Relaxed structures: amorphous Fe60B22Al18

A learned potential made each cell by melting and quenching, and DFT then relaxed it at 0 K.

A cell of the glass, with its volume free (18 Al, 22 B and 60 Fe atoms), relaxed in r2SCAN:
100
Lattice="10.2407 0 0 0 10.2407 0 0 0 10.2407" pbc="T T T"
Fe 3.9 9.308 0.312
B 8.719 1.801 0.541
Fe 6.145 8.011 0.539
Al 9.596 8.446 0.462
Fe 3.497 6.63 0.583
Fe 9.166 5.759 0.776
Fe 6.738 2.262 0.942
Fe 4.573 3.892 0.878
B 7.138 6.047 0.866
Fe 2.146 3.138 1.024
Fe 4.302 1.447 1.104
Fe 8.209 10.208 1.239
B 6.63 4.424 1.311
Fe 1.174 9.75 1.591
B 2.772 8.32 1.667
Fe 1.193 6.962 1.769
Fe 0.11 1.696 1.854
Fe 5.368 6.065 1.939
B 4.586 8.138 1.884
B 2.301 1.305 2.1
Fe 0.426 4.663 2.092
Fe 7.899 7.664 2.055
Fe 5.961 9.868 2.115
Al 8.522 3.454 2.284
Al 2.959 4.992 2.487
B 9.579 6.366 2.801
Fe 5.951 3.371 2.887
Fe 3.624 9.925 2.946
B 9.257 0.317 2.999
Fe 3.711 2.601 3.139
Fe 7.457 5.58 3.06
B 1.818 8.475 3.131
Fe 9.891 8.53 3.095
B 5.26 1.316 3.176
Fe 7.427 1.447 3.331
B 7.712 9.386 3.304
Fe 3.548 7.243 3.377
Al 1.421 3.091 3.593
Fe 5.954 7.832 3.712
Al 1.095 0.353 3.986
Al 5.053 5.209 4.214
Fe 9.723 4.752 4.33
Al 1.36 6.512 4.297
Fe 9.54 2.151 4.405
Fe 8.676 6.983 4.618
Fe 6.033 0.012 4.719
Fe 7.564 3.896 4.806
B 4.463 8.847 4.821
Fe 8.8 10.106 4.862
Fe 3.637 0.933 5.024
B 7.463 8.635 5.005
Fe 2.471 8.829 5.015
Fe 3.183 3.861 5.188
Al 5.506 2.549 5.302
B 1.178 4.48 5.41
Fe 6.637 6.136 5.725
Al 0.144 8.595 5.713
Fe 4.054 6.919 5.821
Al 1.559 2.108 6.024
Fe 7.779 1.683 6.054
B 8.427 5.345 6.271
Fe 0.151 6.15 6.377
Fe 5.934 8.469 6.352
B 7.463 9.841 6.397
Al 9.625 3.472 6.701
Fe 3.931 9.597 6.762
Al 4.798 4.744 7.019
Al 8.186 7.561 6.982
Al 9.659 0.559 7.085
Fe 1.991 7.849 7.081
Fe 3.697 2.425 7.215
Fe 7.149 3.715 7.225
Fe 2.077 4.862 7.23
Fe 5.906 0.795 7.353
B 5.83 6.8 7.539
Fe 1.729 0.049 7.701
B 7.212 5.65 7.851
Fe 10.09 8.359 8.243
Fe 9.357 5.316 8.328
B 1.116 6.469 8.315
Fe 3.61 6.748 8.341
Fe 1.617 2.597 8.504
Fe 5.274 8.525 8.613
B 3.18 8.92 8.565
Fe 7.852 9.456 8.616
Al 7.938 1.892 8.723
Fe 3.905 0.675 8.819
Fe 5.499 2.745 9.039
Fe 3.429 4.427 9.138
Fe 7.908 7.042 9.4
Al 5.555 5.773 9.533
Fe 9.952 0.443 9.587
B 0.016 6.739 9.626
B 3.459 2.502 9.672
Fe 7.537 4.284 9.704
Fe 1.746 8.164 9.819
Al 6.069 0.256 9.934
Fe 1.445 5.259 10.034
Al 10.03 3.378 10.056
Fe 1.981 0.991 10.211

A cell of the glass, with its volume free (18 Al, 22 B and 60 Fe atoms), relaxed in r2SCAN:
100
Lattice="10.2345 0 0 0 10.2345 0 0 0 10.2345" pbc="T T T"
Fe 0.433 3.289 0.075
Al 5.714 9.576 0.076
Al 7.345 7.037 0.303
Fe 8.303 9.294 0.363
Al 5.286 2.868 0.488
Fe 0.834 8.865 0.53
Fe 9.556 1.121 0.795
Fe 9.14 5.215 0.782
Fe 1.447 5.236 0.959
Fe 1.786 0.701 1.144
Fe 6.983 1.156 1.298
Al 2.667 2.939 1.253
B 9.076 3.137 1.368
Fe 3.598 8.692 1.362
B 3.216 6.541 1.502
Al 7.134 4.201 1.85
Fe 5.471 6.405 1.78
Fe 9.379 7.694 1.836
Fe 4.374 0.819 1.986
B 0.404 2.471 1.997
Fe 4.153 4.57 2.224
Fe 6.342 8.56 2.223
B 0.067 5.953 2.357
B 0.592 9.44 2.408
Fe 1.556 7.475 2.522
Fe 8.683 9.905 2.605
Fe 7.825 6.217 2.945
Fe 8.346 2.053 3.025
Fe 9.909 4.089 3.052
B 2.551 1.572 3.22
Fe 1.975 5.213 3.249
B 4.531 9.226 3.248
Al 5.718 2.568 3.259
Fe 0.487 0.994 3.373
Fe 3.942 7.144 3.435
Fe 2.539 9.643 3.496
B 1.411 2.992 3.648
Al 6.455 0.019 3.9
Fe 5.636 5.059 3.99
B 6.059 7.277 4.014
Fe 3.465 3.284 4.084
Fe 8.126 8.232 4.241
Fe 0.267 8.843 4.342
Fe 7.701 3.92 4.431
Fe 9.943 6.34 4.35
Fe 4.155 0.906 4.617
B 3.488 5.34 4.634
Fe 8.727 0.6 4.878
B 7.207 1.891 4.874
Fe 9.949 2.68 5.168
Al 2.11 7.2 5.154
Fe 1.951 1.67 5.312
Fe 7.261 6.197 5.38
Fe 4.291 8.863 5.408
Fe 1.414 4.422 5.484
B 0.542 0.176 5.57
B 2.326 9.775 5.606
B 4.611 4.483 5.728
Fe 5.565 2.695 5.771
Fe 4.76 6.568 5.814
B 0.004 7.582 5.922
Fe 6.574 8.4 6.05
Al 9.165 4.838 6.152
Fe 6.318 0.491 6.417
B 3.092 5.212 6.437
Fe 3.347 3.019 6.672
Al 8.906 9.429 6.664
B 1.247 2.895 6.829
Al 8.022 2.372 6.938
B 1.723 0.378 7.02
Fe 6.716 4.494 6.964
Fe 8.649 7.106 7.073
Fe 3.809 0.673 7.195
Fe 10.2 1.28 7.168
Fe 1.155 8.624 7.222
Fe 0.684 6.152 7.391
Al 3.183 7.013 7.715
Fe 4.58 4.773 7.859
Al 6.223 6.68 7.907
Fe 4.895 8.839 7.885
Fe 10.069 3.627 8.018
Fe 5.782 2.473 8.236
B 5.698 0.425 8.385
Fe 2.098 4.383 8.364
Fe 7.288 8.797 8.431
Fe 8.456 5.304 8.652
Al 1.814 1.834 8.845
B 3.802 3.021 8.78
Fe 7.699 0.837 8.939
B 9.532 1.933 9.049
Al 10.06 10.007 8.975
Al 2.699 9.361 9.216
B 0.397 5.256 9.348
Al 9.708 7.378 9.364
Fe 4.065 1.081 9.653
Fe 6.236 4.938 9.74
Fe 7.917 3.115 9.799
Fe 4.735 7.332 9.846
Fe 2.022 7.005 9.86
Al 3.742 5.079 10.114

A cell of the glass, with its volume free (18 Al, 22 B and 60 Fe atoms), relaxed in r2SCAN:
100
Lattice="10.2386 0 0 0 10.2386 0 0 0 10.2386" pbc="T T T"
Fe 4.695 9.167 0.022
Al 3.419 1.194 0.135
B 8.659 8.788 0.091
Fe 6.932 10.099 0.06
B 8.83 2.561 0.176
Fe 3.143 5.435 0.26
Fe 8.295 4.543 0.52
Al 6.61 2.506 0.645
B 0.116 3.322 0.591
Fe 5.842 5.209 0.672
Fe 8.941 0.646 0.843
Fe 9.233 6.825 0.864
Fe 2.296 9.236 0.879
B 3.555 7.581 1.301
Fe 1.089 1.194 1.352
Fe 1.997 3.713 1.597
Al 0.069 9.021 1.645
B 5.939 9.41 1.67
Al 1.442 6.713 1.767
Fe 4.92 0.953 1.879
Al 4.44 3.571 2.012
Fe 7.788 8.547 1.954
Fe 5.503 7.344 2.084
B 4.228 9.189 2.102
Fe 8.809 2.854 2.163
Fe 10.169 4.885 2.176
B 2.977 0.209 2.368
Fe 7.587 5.974 2.482
Al 7.197 0.855 2.627
Fe 3.624 5.854 2.607
Fe 6.734 3.654 2.973
Fe 2.972 2.041 3.142
B 5.588 5.394 3.052
Fe 9.381 0.464 3.254
Fe 2.747 8.187 3.28
Al 0.576 2.613 3.504
Fe 9.646 7.418 3.465
Fe 1.363 0.054 3.737
Fe 5.788 9.287 3.717
B 8.102 9.228 3.793
Fe 2.146 4.472 3.972
Al 5.371 1.831 4.157
Al 9.176 4.93 4.312
Fe 8.136 2.575 4.49
Fe 7.284 7.525 4.528
Fe 4.545 4.158 4.581
Al 4.676 6.778 4.589
Al 3.615 10.094 4.641
B 1.235 8.443 4.778
Fe 6.781 5.11 5.033
Fe 0.996 6.388 5.115
Fe 7.316 0.202 5.348
Fe 9.513 8.95 5.285
Al 9.865 1.254 5.508
Al 2.702 2.337 5.577
Fe 0.543 3.623 5.855
Fe 5.362 8.652 6.02
Fe 6.255 2.953 6.13
Fe 2.855 7.914 6.053
Fe 8.866 6.606 6.175
Fe 2.925 5.085 6.32
Fe 1.529 10.058 6.261
B 7.624 8.486 6.426
Fe 5.051 0.904 6.458
B 5.183 5.058 6.474
Al 8.48 3.917 6.651
B 4.348 6.639 6.785
B 3.58 9.665 6.875
B 7.057 1.236 7.137
Fe 6.595 6.738 7.159
Al 0.545 8.033 7.247
Fe 8.918 10.18 7.25
Fe 4.268 3.34 7.408
B 2.042 3.372 7.446
Al 0.636 5.328 7.505
Fe 0.589 1.826 7.621
Fe 3.055 1.333 7.877
Fe 6.548 9.529 7.973
Fe 2.532 6.664 8.162
Fe 4.567 8.006 8.257
B 4.469 10.079 8.334
Fe 8.536 8.168 8.375
Al 6.655 3.891 8.611
B 2.74 4.613 8.552
Fe 4.795 5.599 8.558
Fe 2.399 9.335 8.6
Fe 5.61 1.497 8.805
Fe 8.165 1.49 8.822
Fe 9.553 3.567 8.779
Al 8.615 5.865 8.755
Fe 10.233 9.845 9.306
B 1.543 0.89 9.391
Fe 1.837 2.98 9.518
B 0.001 1.743 9.69
Fe 0.744 7.636 9.689
Fe 4.315 3.411 9.788
B 3.032 7.693 9.863
Fe 0.705 5.202 10.03
Fe 6.788 7.442 10.018
B 4.677 6.968 10.21

A cell of the glass, with its volume free (18 Al, 22 B and 60 Fe atoms), relaxed in r2SCAN:
100
Lattice="10.2816 0 0 0 10.2816 0 0 0 10.2816" pbc="T T T"
B 1.624 1.577 0.02
Fe 6.063 2.427 0
Fe 1.382 7.833 0.029
Fe 7.202 6.251 0.137
Fe 4.106 1.115 0.359
Al 1.014 5.297 0.39
Fe 3.315 6.299 0.422
Fe 2.623 3.318 0.477
Fe 5.295 7.8 0.499
Al 7.81 8.793 0.613
Fe 10.016 2.31 0.848
B 9.057 5.553 0.834
Al 0.166 9.933 0.958
Fe 9.699 7.384 1.07
B 7.778 2.119 1.343
Fe 7.658 4.233 1.508
Fe 6.016 0.085 1.628
Fe 3.269 9.045 1.606
Fe 2.173 1.027 1.894
Fe 8.442 0.471 2.199
Al 4.273 3.049 2.195
Al 5.5 5.581 2.169
B 3.729 7.044 2.333
Fe 2.839 5.116 2.381
Fe 1.51 7.326 2.414
Al 7.824 6.855 2.504
B 4.181 0.663 2.552
Al 1.275 3.198 2.703
Fe 10.022 5.338 2.723
Fe 5.529 8.05 2.909
B 1.377 9.37 2.898
B 7.277 9.263 3.009
Fe 8.995 2.815 3.085
Fe 9.447 8.718 3.089
Al 6.574 2.147 3.299
Fe 0.21 0.841 3.379
Fe 2.7 0.199 4.019
Fe 3.299 8.323 3.966
Fe 7.616 4.992 4.106
Fe 5.514 10.084 4.094
Fe 4.357 6.225 4.272
Fe 4.159 1.941 4.369
Fe 2.978 4.02 4.478
Fe 8.066 0.326 4.598
Al 1.69 6.094 4.584
Fe 0.021 3.962 4.745
Fe 9.484 6.691 4.65
Fe 7.238 7.991 4.69
Fe 1.037 8.681 4.901
Al 5.41 4.02 5.015
B 9.193 8.742 5.103
Al 1.604 2.003 5.207
B 5.131 8.203 5.163
Fe 7.947 2.997 5.316
Fe 6.026 1.654 5.896
B 7.789 6.214 5.856
Al 4.034 0.071 6.186
B 7.074 4.666 6.309
Fe 5.837 6.562 6.322
Fe 3.14 7.772 6.268
B 7.989 1.327 6.509
Al 3.619 5.379 6.52
Fe 6.585 9.61 6.621
Fe 9.858 2.341 6.74
Fe 3.603 2.842 6.656
Fe 1.429 4.281 6.671
Al 9.681 10.135 6.651
Al 9.267 4.836 6.839
Al 0.533 7.101 6.799
Fe 8.48 7.843 6.895
B 4.987 8.277 6.979
B 1.551 2.34 7.364
Al 1.816 9.414 7.495
Fe 5.444 4.091 7.816
Fe 7.602 2.929 7.888
B 7.175 0.868 7.967
Fe 5.175 1.449 8.142
Fe 7.321 5.651 8.099
B 8.013 9.616 8.331
B 0.675 5.226 8.371
Fe 2.193 6.746 8.414
Fe 4.549 6.653 8.511
Fe 4.21 9.345 8.495
Fe 2.873 1.566 8.603
Al 6.631 7.909 8.57
Fe 0.408 0.952 8.705
Fe 2.951 4.498 8.71
Fe 9.907 9.015 8.939
B 9.329 2.44 8.957
Fe 9.546 6.693 9.02
Fe 0.899 3.259 9.054
B 4.26 2.961 9.342
Fe 9.118 4.462 9.413
Fe 6.2 10.138 9.528
B 7.015 4.223 9.593
B 3.364 8.088 9.785
Fe 2.244 9.914 9.847
Fe 8.365 0.813 9.926
B 8.06 2.884 10.095
Fe 5.125 4.768 10.171
